Relaxed surfaces of Ta4C3 (R-3m)

Miller indices refer to the conventional cell with roughly a = 3.1 Å, c = 30.1 Å. A slab's termination, or an adsorbate's site, needn't be the most stable one. Unless it was free, the lattice is the bulk crystal's, which may come from another functional.

A (10-17) slab (12 C and 16 Ta atoms), relaxed in RPBE:
28
Lattice="3.1589 0 0 -1.5795 12.0145 0 0 0 22.4058" pbc="T T F"
C 1.58 0.05 7.516
Ta 1.58 10.61 7.618
C 1.579 3.252 7.666
Ta -0.001 1.683 7.792
C 1.579 6.445 7.786
Ta 0.001 4.814 7.947
Ta -0.001 7.92 8.025
Ta 1.579 0.028 9.837
C 0 1.542 9.911
Ta 1.579 3.1 10.024
C 0 4.729 10.015
C 0.001 7.934 10.15
Ta 1.579 6.361 10.18
Ta 1.581 9.45 10.292
Ta -0.001 1.498 12.114
Ta 0 4.587 12.226
C 1.579 3.013 12.256
C 1.579 6.219 12.39
Ta 0.001 7.848 12.382
C 1.58 9.406 12.494
Ta 0.001 10.919 12.569
Ta 1.58 3.028 14.381
Ta 1.579 6.134 14.458
C 0.001 4.503 14.62
Ta 1.58 9.264 14.614
C 0 7.696 14.739
Ta -0.001 0.337 14.788
C -0.001 10.897 14.89

A (10-17) slab with O added as an adsorbate (24 C, 1 O and 32 Ta atoms), relaxed in RPBE with the first 28 atoms held:
57
Lattice="6.3178 0 0 -1.5795 12.0145 0 0 0 22.4058" pbc="T T F"
C 1.58 0.05 6.266
C 4.739 0.05 6.266
C 1.579 3.252 6.416
C 4.738 3.252 6.416
Ta 1.58 10.61 6.368
Ta 4.739 10.61 6.368
Ta -0.001 1.683 6.542
Ta 3.158 1.683 6.542
C 1.579 6.445 6.536
C 4.738 6.445 6.536
Ta 0.001 4.814 6.697
Ta 3.16 4.814 6.697
Ta -0.001 7.92 6.775
Ta 3.158 7.92 6.775
Ta 1.579 0.028 8.587
Ta 4.738 0.028 8.587
C 0 1.542 8.661
C 3.159 1.542 8.661
Ta 1.579 3.1 8.774
Ta 4.738 3.1 8.774
C 0 4.729 8.765
C 3.159 4.729 8.765
Ta 1.579 6.361 8.93
Ta 4.738 6.361 8.93
C 0.001 7.934 8.9
C 3.159 7.934 8.9
Ta 1.581 9.45 9.042
Ta 4.739 9.45 9.042
Ta -0.01 1.495 10.87
Ta 3.167 1.494 10.871
C 1.578 3.004 10.995
C 4.739 3.019 11.017
Ta -0.003 4.586 10.972
Ta 3.162 4.582 10.972
C 1.581 6.219 11.135
C 4.738 6.219 11.139
Ta 0.002 7.843 11.127
Ta 3.161 7.847 11.127
C 1.581 9.406 11.243
C 4.742 9.406 11.246
Ta 0.003 10.924 11.334
Ta 3.161 10.928 11.323
Ta 1.579 3.045 13.09
Ta 4.74 3.032 13.17
Ta 1.581 6.137 13.198
Ta 4.736 6.128 13.205
C -0.002 4.499 13.351
C 3.164 4.5 13.352
Ta 1.569 9.249 13.356
Ta 4.754 9.244 13.36
C 0.001 7.672 13.5
C 3.16 7.679 13.485
Ta -0.014 0.308 13.589
Ta 3.181 0.309 13.588
C 3.162 10.819 13.573
C 0.003 10.857 13.698
O 4.74 1.46 14.488
